Relaxed point defects in HgSe31Mg30Zn (Cm)

Each is one defect in a periodic cell, named by the atoms that it adds and removes. Nearby atoms may have rearranged, and its site needn't be the most stable one. Unless it was free, the lattice is the bulk crystal's, which may come from another functional.

One Hg vacancy (Mg30Se31Zn, charge -2), relaxed in r2SCAN+rVV10:
62
Lattice="0.0015 0 -10.8897 -7.7106 -7.7074 0.0011 -7.7106 7.7074 0.0011" pbc="T T T"
Mg -1.882 -1.883 -10.885
Mg -7.748 -3.907 -8.197
Mg -3.865 -3.865 -8.21
Se -13.454 -1.954 -8.208
Se -1.992 -1.972 -8.206
Se -9.658 -1.88 -8.196
Se -5.824 -1.91 -8.194
Zn -11.761 0.001 -8.216
Mg -7.742 0 -8.197
Mg -3.801 0 -8.197
Se -9.655 1.883 -8.196
Se -5.825 1.91 -8.195
Se -13.455 1.955 -8.209
Se -1.991 1.974 -8.208
Mg -7.748 3.909 -8.197
Mg -3.866 3.864 -8.21
Mg -5.846 -5.84 -5.534
Se -7.725 -3.843 -5.469
Mg -9.672 -1.93 -5.492
Mg -5.79 -1.938 -5.483
Mg -1.894 -1.878 -5.527
Se -11.571 0 -5.492
Se -7.724 0.001 -5.461
Se -3.883 0 -5.467
Mg -9.673 1.932 -5.493
Mg -5.789 1.94 -5.484
Mg -1.895 1.88 -5.531
Se -7.725 3.843 -5.468
Mg -5.846 5.842 -5.533
Se -3.87 -3.85 -5.445
Se -3.869 3.852 -5.445
Se -0.027 0.001 -5.28
Mg -7.724 -3.873 -2.754
Mg -11.603 0 -2.757
Mg -3.852 0.001 -2.754
Mg -7.725 3.874 -2.754
Se -5.776 -5.761 -2.74
Mg -3.87 -3.857 -2.74
Se -9.645 -1.919 -2.748
Se -5.805 -1.917 -2.744
Se -1.959 -1.941 -2.724
Mg -7.73 0 -2.749
Se -9.644 1.92 -2.748
Se -5.806 1.918 -2.745
Se -1.957 1.942 -2.725
Mg -3.869 3.857 -2.74
Se -5.775 5.762 -2.741
Mg -0.006 0 -2.547
Se -3.883 -3.865 -0.06
Se -3.883 3.867 -0.06
Mg -5.929 -5.921 -0.004
Se -7.729 -3.863 -0.037
Mg -9.674 -1.935 -0.006
Mg -5.782 -1.948 -0.012
Se -11.57 0.001 -0.018
Se -7.71 0.001 -0.043
Se -3.847 -0.001 -0.035
Mg -9.673 1.936 -0.006
Mg -5.78 1.948 -0.012
Mg -1.884 1.88 0.001
Se -7.728 3.863 -0.037
Mg -5.927 5.92 -0.003

One Hg vacancy (Mg30Se31Zn, charge -1, atomic moments summing to 0.2 μB), relaxed in r2SCAN+rVV10:
62
Lattice="0.0015 0 -10.8897 -7.7106 -7.7074 0.0011 -7.7106 7.7074 0.0011" pbc="T T T"
Mg -5.775 -5.765 -10.873
Mg -1.989 -1.978 -10.869
Mg -1.989 1.979 -10.869
Mg -5.775 5.766 -10.873
Mg -7.746 -3.906 -8.184
Mg -3.865 -3.864 -8.18
Se -13.444 -1.956 -8.218
Se -1.997 -1.98 -8.216
Se -9.663 -1.878 -8.195
Se -5.824 -1.914 -8.196
Zn -11.748 -0.001 -8.176
Mg -7.74 0 -8.184
Mg -3.802 0 -8.185
Se -9.662 1.88 -8.195
Se -5.823 1.914 -8.196
Se -13.444 1.956 -8.218
Se -1.997 1.981 -8.216
Mg -7.747 3.906 -8.184
Mg -3.865 3.865 -8.18
Mg -5.832 -5.824 -5.542
Se -7.725 -3.851 -5.456
Mg -9.668 -1.926 -5.488
Mg -5.795 -1.933 -5.481
Mg -1.907 -1.889 -5.539
Se -11.579 0.001 -5.47
Se -7.726 0 -5.45
Se -3.877 0.001 -5.457
Mg -9.667 1.927 -5.488
Mg -5.795 1.934 -5.481
Mg -1.907 1.89 -5.54
Se -7.725 3.852 -5.456
Mg -5.832 5.825 -5.542
Se -3.872 -3.852 -5.427
Se -0.02 0 -5.448
Se -3.871 3.853 -5.428
Mg -3.872 -3.855 -2.761
Mg -7.732 0 -2.752
Mg -0.014 0.001 -2.849
Mg -3.872 3.856 -2.761
Se -5.814 -5.796 -2.707
Mg -7.729 -3.866 -2.747
Se -9.654 -1.924 -2.734
Se -5.803 -1.924 -2.733
Se -1.929 -1.91 -2.702
Mg -11.599 0 -2.744
Mg -3.86 0 -2.749
Se -9.654 1.924 -2.734
Se -5.803 1.925 -2.733
Se -1.929 1.911 -2.702
Mg -7.729 3.867 -2.747
Se -5.814 5.796 -2.707
Se -3.883 -3.86 -0.075
Se -3.883 3.861 -0.075
Se -7.729 -3.887 -0.026
Mg -9.659 -1.919 0.001
Mg -5.804 -1.928 -0.006
Se -11.603 0 0.001
Se -7.72 0 -0.04
Se -3.83 0.001 -0.027
Mg -9.659 1.919 0.001
Mg -5.804 1.929 -0.006
Se -7.73 3.888 -0.026

One Zn vacancy (HgMg30Se31, charge -2), relaxed in r2SCAN+rVV10:
62
Lattice="0.0015 0 -10.8897 -7.7106 -7.7074 0.0011 -7.7106 7.7074 0.0011" pbc="T T T"
Mg -2.011 -2.007 -10.866
Mg -5.817 -1.927 -10.88
Mg -5.817 1.927 -10.879
Mg -2.009 2.006 -10.865
Mg -13.376 -1.997 -10.846
Mg -9.693 -1.889 -10.839
Mg -9.696 1.887 -10.842
Mg -13.376 1.994 -10.843
Hg -15.376 0 -9.804
Se -5.838 -5.683 -8.228
Mg -7.737 -3.881 -8.175
Mg -11.592 -3.79 -8.189
Se -9.583 -1.979 -8.186
Se -2.038 -1.956 -8.213
Se -5.801 -1.882 -8.189
Mg -7.805 0.003 -8.173
Mg -3.853 0.001 -8.174
Se -5.8 1.885 -8.189
Se -9.586 1.981 -8.189
Se -2.039 1.958 -8.211
Mg -11.595 3.795 -8.188
Mg -7.739 3.882 -8.176
Se -5.838 5.683 -8.23
Mg -13.505 -1.84 -5.602
Mg -13.505 1.838 -5.601
Mg -9.698 -1.901 -5.516
Mg -5.813 -1.934 -5.484
Mg -1.905 -1.905 -5.537
Se -0.039 0 -5.544
Mg -9.7 1.899 -5.521
Mg -5.813 1.934 -5.483
Mg -1.905 1.905 -5.537
Se -7.722 -3.863 -5.413
Se -3.881 -3.842 -5.421
Se -11.581 0 -5.356
Se -7.723 0 -5.436
Se -3.869 0 -5.433
Se -3.882 3.84 -5.421
Se -7.722 3.864 -5.413
Mg -0.004 -0.001 -3.004
Mg -3.885 -3.87 -2.759
Mg -3.884 3.871 -2.76
Se -5.869 -5.797 -2.671
Mg -7.737 -3.86 -2.739
Se -9.642 -1.957 -2.724
Se -5.798 -1.918 -2.728
Se -1.921 -1.873 -2.678
Mg -11.598 -0.001 -2.733
Mg -7.759 0.001 -2.747
Mg -3.879 0 -2.74
Se -5.797 1.918 -2.728
Se -1.921 1.873 -2.677
Se -9.644 1.956 -2.725
Mg -7.737 3.858 -2.74
Se -5.869 5.795 -2.671
Se -7.725 -3.892 -0.054
Se -3.877 -3.836 -0.08
Se -11.618 -0.001 -0.097
Se -3.876 3.835 -0.081
Se -7.726 3.892 -0.054
Se -7.725 0 -0.039
Se -3.838 0 -0.034

One Se vacancy (HgMg30Se30Zn, charge +2), relaxed in r2SCAN+rVV10:
62
Lattice="0.0015 0 -10.8897 -7.7106 -7.7074 0.0011 -7.7106 7.7074 0.0011" pbc="T T T"
Mg -9.651 -1.918 -10.886
Se -7.772 -3.973 -10.817
Se -11.636 -0.02 -10.846
Se -3.766 0.044 -10.823
Se -3.806 3.784 -10.848
Hg -0.027 0.021 -9.855
Se -13.586 -1.805 -8.251
Se -5.809 -5.734 -8.219
Mg -7.575 -3.738 -8.152
Se -9.678 -2.017 -8.188
Se -5.837 -1.9 -8.196
Se -2.006 -1.921 -8.221
Mg -3.997 -0.167 -8.158
Zn -11.681 0.031 -8.154
Mg -7.764 0.005 -8.175
Se -9.68 1.868 -8.198
Se -5.708 1.946 -8.189
Mg -11.576 3.836 -8.187
Mg -7.77 3.892 -8.169
Mg -4.092 4.084 -8.172
Se -0.067 0.047 -5.599
Se -7.765 -3.894 -5.498
Mg -9.666 -1.92 -5.464
Mg -1.91 -1.906 -5.52
Se -11.597 -0.019 -5.5
Se -7.723 -0.01 -5.463
Se -3.831 0.037 -5.509
Mg -13.529 1.886 -5.519
Mg -9.671 1.926 -5.471
Mg -5.811 1.927 -5.463
Se -3.842 3.819 -5.516
Se -7.718 3.863 -5.466
Mg -5.865 5.842 -5.522
Se -3.889 -3.841 -5.444
Mg -5.803 -1.927 -5.45
Mg -1.92 1.9 -5.271
Mg -7.706 7.683 -3.042
Mg -3.866 -3.862 -2.767
Mg -3.885 3.858 -2.766
Se -5.86 -5.827 -2.678
Mg -7.721 -3.852 -2.736
Se -9.665 -1.956 -2.716
Se -5.803 -1.93 -2.716
Se -1.906 -1.867 -2.683
Mg -11.587 0 -2.732
Mg -7.743 0.004 -2.749
Mg -3.881 -0.014 -2.738
Se -9.666 1.919 -2.731
Se -5.776 1.923 -2.722
Se -1.916 1.895 -2.71
Mg -7.74 3.845 -2.742
Se -5.814 5.791 -2.701
Mg -1.97 1.945 -0.199
Se -3.884 -3.842 -0.064
Mg -2.033 -2.032 -0.005
Mg -5.805 -1.923 -0.014
Se -7.719 -0.017 -0.015
Mg -9.657 1.911 -0.013
Mg -5.812 1.913 -0.006
Mg -13.394 2.019 0.002
Se -7.709 3.899 -0.002
Mg -5.643 5.622 -0.032

One interstitial Mg atom (HgMg31Se31Zn, charge +2), loosely relaxed in r2SCAN+rVV10:
64
Lattice="0.0015 0 -10.8897 -7.7106 -7.7074 0.0011 -7.7106 7.7074 0.0011" pbc="T T T"
Hg -15.348 0.004 -10.657
Se -9.497 -5.863 -8.247
Mg -11.485 -3.871 -8.176
Mg -7.648 -3.847 -8.2
Se -13.492 -1.856 -8.244
Se -9.593 -1.931 -8.213
Se -5.699 -1.944 -8.214
Mg -11.494 -0.004 -8.194
Mg -7.639 -0.001 -8.189
Mg -3.795 0 -8.2
Se -13.497 1.851 -8.247
Se -9.594 1.932 -8.212
Se -5.702 1.941 -8.213
Mg -7.648 3.842 -8.2
Mg -11.489 3.863 -8.176
Se -9.489 5.869 -8.247
Zn -15.327 -0.007 -7.846
Mg -9.586 -5.774 -5.476
Se -11.501 -3.854 -5.49
Se -7.646 -3.877 -5.485
Mg -13.419 -1.938 -5.464
Mg -9.568 -1.922 -5.475
Mg -5.728 -1.919 -5.479
Se -11.523 -0.002 -5.488
Se -7.65 0 -5.482
Se -3.775 -0.001 -5.486
Mg -13.419 1.936 -5.467
Mg -9.57 1.921 -5.476
Mg -5.727 1.92 -5.479
Se -11.502 3.855 -5.491
Se -7.646 3.876 -5.486
Mg -9.587 5.773 -5.473
Se -15.369 0 -5.442
Mg -15.355 0 -2.851
Mg -11.503 -3.854 -2.774
Mg -7.648 -3.846 -2.768
Mg -11.496 -0.001 -2.766
Mg -7.651 0.001 -2.766
Mg -3.803 0 -2.77
Mg -7.648 3.846 -2.769
Mg -11.504 3.855 -2.774
Se -9.548 -5.81 -2.703
Se -13.461 -1.901 -2.703
Se -9.585 -1.939 -2.742
Se -5.712 -1.937 -2.743
Se -13.46 1.9 -2.703
Se -9.586 1.939 -2.742
Se -5.711 1.937 -2.744
Se -9.548 5.809 -2.702
Mg -9.721 -5.637 -0.046
Se -11.501 -3.854 -0.014
Se -7.642 -3.923 -0.037
Mg -13.281 -2.076 -0.048
Mg -9.56 -1.914 -0.035
Mg -5.734 -1.909 -0.034
Se -11.569 0 -0.028
Se -7.651 0.001 -0.029
Se -3.729 0.001 -0.04
Mg -9.56 1.917 -0.035
Mg -5.735 1.912 -0.034
Mg -13.279 2.078 -0.049
Se -11.499 3.855 -0.013
Se -7.643 3.923 -0.037
Mg -9.72 5.64 -0.046

One interstitial Hg atom (Hg2Mg30Se31Zn, charge +2), loosely relaxed in r2SCAN+rVV10:
64
Lattice="0.0015 0 -10.8897 -7.7106 -7.7074 0.0011 -7.7106 7.7074 0.0011" pbc="T T T"
Hg -15.346 0.002 -10.644
Se -9.503 -5.867 -8.245
Se -5.843 -5.828 -8.249
Mg -11.479 -3.876 -8.181
Mg -7.632 -3.858 -8.196
Se -9.523 -1.987 -8.22
Se -5.691 -1.945 -8.218
Hg -11.464 -0.009 -8.173
Mg -7.621 0.002 -8.2
Mg -3.797 0.001 -8.203
Se -5.695 1.939 -8.217
Se -9.526 1.988 -8.22
Mg -11.476 3.875 -8.18
Mg -7.636 3.851 -8.197
Se -5.84 5.819 -8.246
Se -9.498 5.873 -8.246
Zn -15.34 0.004 -7.834
Mg -9.594 -5.77 -5.475
Se -7.647 -3.879 -5.478
Se -11.505 -3.841 -5.498
Mg -13.434 -1.937 -5.453
Mg -9.56 -1.929 -5.467
Mg -5.73 -1.921 -5.485
Se -7.658 0 -5.491
Se -3.78 -0.001 -5.486
Mg -13.431 1.935 -5.454
Mg -9.564 1.928 -5.47
Mg -5.729 1.922 -5.486
Se -11.507 3.845 -5.498
Se -7.648 3.876 -5.478
Mg -9.593 5.771 -5.472
Se -15.379 0 -5.435
Se -11.535 -0.001 -5.4
Mg -11.504 -3.85 -2.776
Mg -7.651 -3.848 -2.765
Mg -15.361 0 -2.841
Mg -11.495 -0.002 -2.75
Mg -7.649 0 -2.772
Mg -3.807 -0.001 -2.771
Se -5.711 1.939 -2.75
Mg -7.651 3.847 -2.767
Mg -11.505 3.851 -2.775
Se -9.556 -5.808 -2.706
Se -13.469 -1.908 -2.701
Se -9.579 -1.943 -2.743
Se -5.712 -1.939 -2.749
Se -13.469 1.907 -2.701
Se -9.581 1.944 -2.744
Se -9.556 5.808 -2.704
Mg -13.288 -2.076 -0.055
Se -11.566 -0.002 -0.101
Mg -13.283 2.075 -0.055
Mg -9.723 -5.639 -0.047
Se -7.64 -3.928 -0.04
Se -11.5 -3.845 -0.011
Mg -9.551 -1.916 -0.043
Mg -5.735 -1.913 -0.039
Se -7.645 0.002 -0.035
Se -3.732 0 -0.043
Mg -9.553 1.917 -0.043
Mg -5.732 1.914 -0.039
Se -11.498 3.85 -0.009
Se -7.644 3.924 -0.043
Mg -9.72 5.641 -0.049

One interstitial Hg atom (Hg2Mg30Se31Zn, charge +4), loosely relaxed in r2SCAN+rVV10:
64
Lattice="0.0015 0 -10.8897 -7.7106 -7.7074 0.0011 -7.7106 7.7074 0.0011" pbc="T T T"
Mg -2.117 -2.032 -10.873
Se -7.724 0.026 -10.887
Mg -5.781 1.903 -10.871
Se -11.549 -3.853 -10.837
Se -7.665 4.051 -10.705
Hg -7.714 -7.591 -10.201
Zn -11.522 0.942 -8.771
Se -1.764 1.725 -8.251
Se -5.819 -5.726 -8.217
Mg -7.748 -3.926 -8.189
Se -9.598 -1.968 -8.215
Se -2.157 -1.993 -8.187
Se -5.9 -1.923 -8.194
Mg -3.887 -0.013 -8.158
Se -5.795 2.007 -8.151
Mg -3.605 3.436 -8.219
Mg -3.998 -3.781 -8.127
Mg -7.657 0.017 -8.14
Se -9.519 1.889 -8.12
Mg -7.838 3.828 -8.026
Se -6.937 6.357 -7.83
Hg -12.088 -1.484 -7.707
Se -7.515 7.465 -5.781
Se -7.721 -3.961 -5.477
Se -11.567 -3.844 -5.516
Mg -2.012 -2.001 -5.451
Mg -13.438 1.908 -5.506
Mg -1.942 1.887 -5.549
Mg -5.783 -1.962 -5.438
Mg -9.547 -1.948 -5.378
Se -11.553 -0.035 -5.39
Se -7.687 -0.04 -5.419
Se -3.827 -0.007 -5.435
Mg -9.628 1.862 -5.367
Mg -5.791 1.875 -5.408
Se -11.577 3.801 -5.416
Se -7.742 3.792 -5.38
Mg -5.784 5.588 -5.087
Mg -7.712 -3.875 -2.767
Mg -11.541 -0.011 -2.763
Se -13.577 1.791 -2.772
Se -1.878 1.84 -2.782
Se -9.669 -1.969 -2.7
Se -5.777 -1.973 -2.717
Mg -7.686 -0.026 -2.719
Mg -3.891 -0.022 -2.73
Se -9.643 1.913 -2.658
Se -5.778 1.964 -2.679
Mg -11.572 3.83 -2.741
Mg -7.736 3.82 -2.682
Mg -3.81 3.786 -2.72
Se -9.575 5.804 -2.682
Se -5.82 5.798 -2.599
Mg -7.741 7.669 -2.416
Mg -5.738 -5.615 -0.154
Mg -2.053 2.013 -0.088
Mg -5.642 5.624 -0.102
Se -7.73 -3.911 -0.034
Mg -9.579 -1.932 -0.047
Mg -5.796 -1.92 -0.022
Se -11.689 -0.076 -0.02
Se -3.829 0.001 -0.014
Mg -9.499 1.997 -0.027
Se -11.549 3.778 -0.032

One interstitial Hg atom (Hg2Mg30Se31Zn, charge -2), loosely relaxed in r2SCAN+rVV10:
64
Lattice="0.0015 0 -10.8897 -7.7106 -7.7074 0.0011 -7.7106 7.7074 0.0011" pbc="T T T"
Hg -15.397 0 -8.347
Zn -11.575 0 -8.266
Mg -7.715 -3.941 -8.243
Mg -11.547 -3.849 -8.175
Se -2.11 -2.051 -8.18
Se -13.279 -2.045 -8.209
Se -9.606 -1.891 -8.231
Se -5.843 -1.925 -8.226
Mg -7.715 0.002 -8.224
Mg -3.883 0.001 -8.229
Se -9.604 1.893 -8.23
Se -5.841 1.929 -8.226
Se -13.279 2.047 -8.21
Se -2.11 2.053 -8.178
Mg -11.547 3.851 -8.175
Mg -7.715 3.944 -8.243
Se -7.71 -3.87 -5.518
Mg -5.797 -1.952 -5.515
Mg -13.462 -1.9 -5.539
Mg -9.628 -1.94 -5.525
Mg -1.943 -1.899 -5.523
Se -11.514 0.002 -5.519
Se -7.705 0.002 -5.484
Se -3.906 0.001 -5.506
Mg -13.462 1.904 -5.539
Mg -9.628 1.945 -5.525
Mg -1.944 1.903 -5.522
Mg -5.796 1.956 -5.515
Se -7.71 3.874 -5.517
Se -3.854 -3.853 -5.435
Se -11.565 -3.849 -5.435
Se -15.409 0.002 -5.448
Mg -11.547 -3.859 -2.786
Mg -7.708 -3.911 -2.792
Se -13.439 -1.939 -2.833
Se -9.598 -1.94 -2.784
Se -5.812 -1.939 -2.788
Se -1.949 -1.91 -2.826
Mg -15.366 0.002 -2.835
Mg -11.535 0.002 -2.802
Mg -7.704 0.002 -2.776
Mg -3.878 0.002 -2.787
Se -13.44 1.942 -2.833
Se -9.598 1.944 -2.785
Se -5.811 1.943 -2.787
Se -1.95 1.915 -2.828
Mg -11.547 3.863 -2.786
Mg -7.707 3.914 -2.791
Hg -0.029 0.003 -0.171
Se -7.716 -4.014 -0.065
Se -3.855 -3.846 -0.115
Mg -13.331 -1.792 -0.068
Se -11.355 0.002 -0.077
Se -7.718 0.002 -0.075
Se -4.111 0.001 -0.068
Mg -13.329 1.797 -0.069
Se -3.854 3.849 -0.114
Se -7.717 4.017 -0.065
Mg -9.583 -1.984 -0.045
Mg -5.866 -1.998 -0.049
Mg -2.124 -1.781 -0.025
Mg -2.124 1.783 -0.024
Mg -9.583 1.988 -0.045
Mg -5.865 2.001 -0.049

One interstitial Hg atom (Hg2Mg30Se31Zn, charge -4), loosely relaxed in r2SCAN+rVV10:
64
Lattice="0.0015 0 -10.8897 -7.7106 -7.7074 0.0011 -7.7106 7.7074 0.0011" pbc="T T T"
Mg -7.715 -3.821 -8.25
Zn -11.688 0 -8.308
Mg -3.763 0.002 -8.252
Hg -0.007 0.003 -8.323
Se -9.793 -5.586 -8.154
Se -5.688 -5.555 -8.211
Mg -11.563 -3.827 -8.188
Se -9.601 -1.893 -8.225
Se -5.775 -1.85 -8.213
Mg -7.721 0.002 -8.233
Se -9.6 1.895 -8.223
Se -5.772 1.853 -8.213
Mg -11.561 3.831 -8.187
Mg -7.716 3.825 -8.25
Se -9.792 5.591 -8.154
Se -5.689 5.559 -8.209
Mg -5.791 -5.778 -5.554
Mg -5.793 5.784 -5.552
Mg -9.621 -5.753 -5.519
Se -7.713 -3.796 -5.498
Mg -9.674 -1.902 -5.538
Mg -5.759 -1.915 -5.521
Se -11.577 0.002 -5.469
Se -7.701 0.002 -5.482
Se -3.836 0.003 -5.505
Mg -9.674 1.906 -5.537
Mg -5.759 1.92 -5.522
Se -7.714 3.801 -5.496
Mg -9.62 5.759 -5.518
Se -3.867 -3.854 -5.435
Se -0.002 0.004 -5.4
Se -3.867 3.861 -5.437
Se -5.78 -5.707 -2.855
Se -5.782 5.713 -2.853
Se -9.642 -5.744 -2.846
Mg -11.557 -3.846 -2.781
Mg -7.707 -3.828 -2.789
Se -9.629 -1.908 -2.803
Se -5.762 -1.885 -2.8
Mg -15.382 0.009 -2.755
Mg -11.623 0.001 -2.796
Mg -7.711 0.004 -2.773
Mg -3.79 0.002 -2.776
Se -9.63 1.911 -2.804
Se -5.76 1.889 -2.8
Mg -7.708 3.833 -2.788
Mg -11.555 3.855 -2.781
Se -9.639 5.752 -2.844
Mg -5.922 -5.691 -0.068
Se -3.843 -3.842 -0.116
Se -7.699 -3.629 -0.091
Se -11.618 0.001 -0.14
Se -7.7 -0.002 -0.083
Se -3.813 0.001 -0.079
Hg -0.024 -0.002 -0.141
Se -7.701 3.625 -0.092
Se -3.845 3.845 -0.114
Mg -5.921 5.687 -0.064
Mg -9.493 -5.674 -0.016
Mg -5.729 -1.86 -0.042
Mg -9.695 -1.847 -0.043
Mg -9.695 1.845 -0.042
Mg -5.73 1.858 -0.042
Mg -9.492 5.67 -0.015

One interstitial Hg atom (Hg2Mg30Se31Zn, charge +1, atomic moments summing to 0.5 μB), loosely relaxed in r2SCAN+rVV10:
64
Lattice="0.0015 0 -10.8897 -7.7106 -7.7074 0.0011 -7.7106 7.7074 0.0011" pbc="T T T"
Hg -15.326 0 -10.588
Se -9.542 -5.842 -8.244
Se -5.812 -5.715 -8.226
Mg -11.48 -3.859 -8.173
Mg -7.658 -3.853 -8.202
Se -9.507 -1.989 -8.215
Se -5.694 -1.931 -8.216
Hg -11.527 -0.001 -8.184
Mg -7.634 -0.001 -8.192
Mg -3.79 0 -8.206
Se -5.694 1.929 -8.216
Se -9.504 1.989 -8.215
Mg -11.479 3.857 -8.173
Mg -7.658 3.852 -8.202
Se -5.812 5.712 -8.225
Se -9.544 5.843 -8.244
Zn -15.31 0 -7.891
Mg -9.581 -5.775 -5.486
Se -11.496 -3.856 -5.473
Se -7.649 -3.867 -5.471
Mg -13.418 -1.942 -5.465
Mg -9.571 -1.917 -5.475
Mg -5.725 -1.927 -5.487
Se -7.643 -0.001 -5.477
Se -3.777 0 -5.486
Mg -13.418 1.941 -5.465
Mg -9.571 1.916 -5.475
Mg -5.725 1.927 -5.487
Se -11.496 3.855 -5.473
Se -7.649 3.867 -5.469
Mg -9.582 5.775 -5.485
Se -15.359 -0.001 -5.45
Se -11.521 0 -5.352
Mg -11.504 -3.85 -2.773
Mg -7.652 -3.848 -2.771
Mg -15.359 0 -2.79
Mg -11.5 -0.001 -2.759
Mg -7.653 0 -2.767
Mg -3.803 0 -2.775
Mg -11.504 3.85 -2.773
Mg -7.652 3.848 -2.771
Se -9.562 -5.806 -2.72
Se -9.568 -1.95 -2.739
Se -13.476 -1.925 -2.711
Se -5.711 -1.93 -2.747
Se -13.476 1.925 -2.711
Se -9.569 1.95 -2.739
Se -5.71 1.929 -2.747
Se -9.562 5.806 -2.719
Se -11.586 0 -0.158
Mg -9.709 -5.655 -0.053
Se -7.65 -3.916 -0.06
Se -3.744 0 -0.051
Se -7.651 3.916 -0.061
Mg -9.709 5.655 -0.053
Se -11.493 -3.858 -0.03
Mg -13.288 -2.08 -0.049
Mg -9.567 -1.907 -0.032
Mg -5.735 -1.919 -0.033
Se -7.645 0 -0.037
Mg -9.567 1.907 -0.032
Mg -5.735 1.919 -0.033
Mg -13.288 2.079 -0.049
Se -11.493 3.857 -0.031

One interstitial Hg atom (Hg2Mg30Se31Zn, charge -1, atomic moments summing to 0.4 μB), relaxed in r2SCAN+rVV10:
64
Lattice="0.0015 0 -10.8897 -7.7106 -7.7074 0.0011 -7.7106 7.7074 0.0011" pbc="T T T"
Hg -0.049 0 -8.447
Mg -7.722 -3.915 -8.22
Mg -11.571 -3.827 -8.171
Se -2.116 -2.077 -8.19
Se -13.312 -2.018 -8.224
Se -9.623 -1.879 -8.234
Se -5.839 -1.924 -8.229
Zn -11.584 0.002 -8.232
Mg -7.719 0.002 -8.216
Mg -3.874 0.002 -8.21
Se -9.621 1.882 -8.233
Se -5.837 1.927 -8.23
Se -13.313 2.02 -8.226
Se -2.114 2.079 -8.189
Mg -11.572 3.829 -8.171
Mg -7.721 3.918 -8.22
Se -7.709 -7.706 -5.524
Se -7.71 -3.865 -5.505
Mg -13.474 -1.903 -5.541
Mg -9.631 -1.933 -5.52
Mg -5.794 -1.944 -5.508
Mg -1.943 -1.913 -5.523
Se -11.531 0.002 -5.522
Se -7.704 0.002 -5.482
Se -3.89 0.001 -5.496
Mg -13.475 1.906 -5.542
Mg -9.631 1.937 -5.52
Mg -5.793 1.948 -5.508
Mg -1.943 1.917 -5.523
Se -7.71 3.869 -5.504
Se -3.86 -3.859 -5.438
Se -11.57 -3.844 -5.439
Mg -15.387 0.002 -2.946
Mg -11.553 -3.853 -2.797
Mg -7.706 -3.893 -2.788
Se -13.459 -1.926 -2.81
Se -9.608 -1.933 -2.772
Se -5.798 -1.934 -2.767
Se -1.938 -1.913 -2.795
Mg -11.541 0.001 -2.796
Mg -7.702 0.002 -2.783
Mg -3.868 0.002 -2.78
Se -13.46 1.929 -2.81
Se -9.608 1.936 -2.772
Se -5.798 1.938 -2.767
Se -1.939 1.917 -2.797
Mg -11.553 3.857 -2.796
Mg -7.705 3.896 -2.788
Hg -15.394 0.002 -0.27
Se -7.711 -3.99 -0.055
Se -11.56 -3.854 -0.116
Mg -13.317 -1.918 -0.059
Se -11.455 0.002 -0.055
Se -7.7 0.002 -0.075
Mg -13.316 1.922 -0.06
Se -11.56 3.857 -0.117
Se -7.711 3.994 -0.054
Mg -5.822 -1.958 -0.042
Mg -9.595 -1.946 -0.043
Mg -2.085 -1.917 -0.01
Se -3.953 0.001 -0.049
Mg -9.595 1.95 -0.043
Mg -2.084 1.919 -0.01
Mg -5.822 1.961 -0.042

One interstitial Hg atom (Hg2Mg30Se31Zn, charge -3, atomic moments summing to 0.3 μB), loosely relaxed in r2SCAN+rVV10:
64
Lattice="0.0015 0 -10.8897 -7.7106 -7.7074 0.0011 -7.7106 7.7074 0.0011" pbc="T T T"
Hg -15.415 0.003 -8.335
Zn -11.654 -0.001 -8.277
Se -5.659 -5.582 -8.22
Mg -7.716 -3.863 -8.243
Mg -11.561 -3.834 -8.183
Se -2.096 -2.084 -8.183
Se -9.589 -1.917 -8.226
Se -5.802 -1.872 -8.219
Mg -7.728 0.002 -8.222
Mg -3.818 0.002 -8.236
Se -9.588 1.918 -8.225
Se -5.799 1.876 -8.219
Se -2.096 2.089 -8.181
Mg -11.559 3.838 -8.183
Mg -7.717 3.865 -8.244
Se -5.661 5.585 -8.219
Mg -13.484 1.917 -5.55
Mg -9.633 -5.771 -5.526
Se -7.709 -3.832 -5.495
Mg -13.485 -1.913 -5.55
Mg -9.656 -1.914 -5.535
Mg -5.777 -1.928 -5.519
Se -11.554 0.002 -5.47
Se -7.702 0.002 -5.48
Se -3.858 0.002 -5.497
Mg -9.656 1.918 -5.535
Mg -5.777 1.933 -5.52
Se -7.71 3.836 -5.494
Mg -9.633 5.775 -5.527
Se -7.71 -7.705 -5.435
Se -3.862 -3.853 -5.437
Se -3.862 3.858 -5.439
Se -9.647 -5.769 -2.826
Se -5.766 -5.738 -2.832
Mg -11.553 -3.852 -2.787
Mg -7.704 -3.861 -2.787
Se -9.612 -1.928 -2.793
Se -5.779 -1.906 -2.791
Se -1.937 -1.935 -2.828
Mg -15.382 0.001 -2.81
Mg -11.58 0.002 -2.797
Mg -7.709 0.002 -2.781
Mg -3.826 0.002 -2.779
Se -9.613 1.93 -2.794
Se -5.778 1.909 -2.791
Mg -11.554 3.855 -2.787
Mg -7.704 3.865 -2.787
Se -5.766 5.741 -2.832
Hg -0.004 0.002 -0.158
Se -7.71 -3.785 -0.084
Se -3.853 -3.843 -0.12
Mg -13.468 -1.944 -0.06
Se -11.522 0.002 -0.12
Se -7.708 0.001 -0.083
Se -3.912 0.001 -0.072
Mg -13.468 1.947 -0.06
Se -7.711 3.788 -0.085
Se -3.853 3.846 -0.119
Mg -9.658 -5.752 -0.024
Mg -9.643 -1.898 -0.04
Mg -5.793 -1.91 -0.042
Mg -9.643 1.901 -0.039
Mg -5.793 1.913 -0.043
Mg -9.658 5.754 -0.027
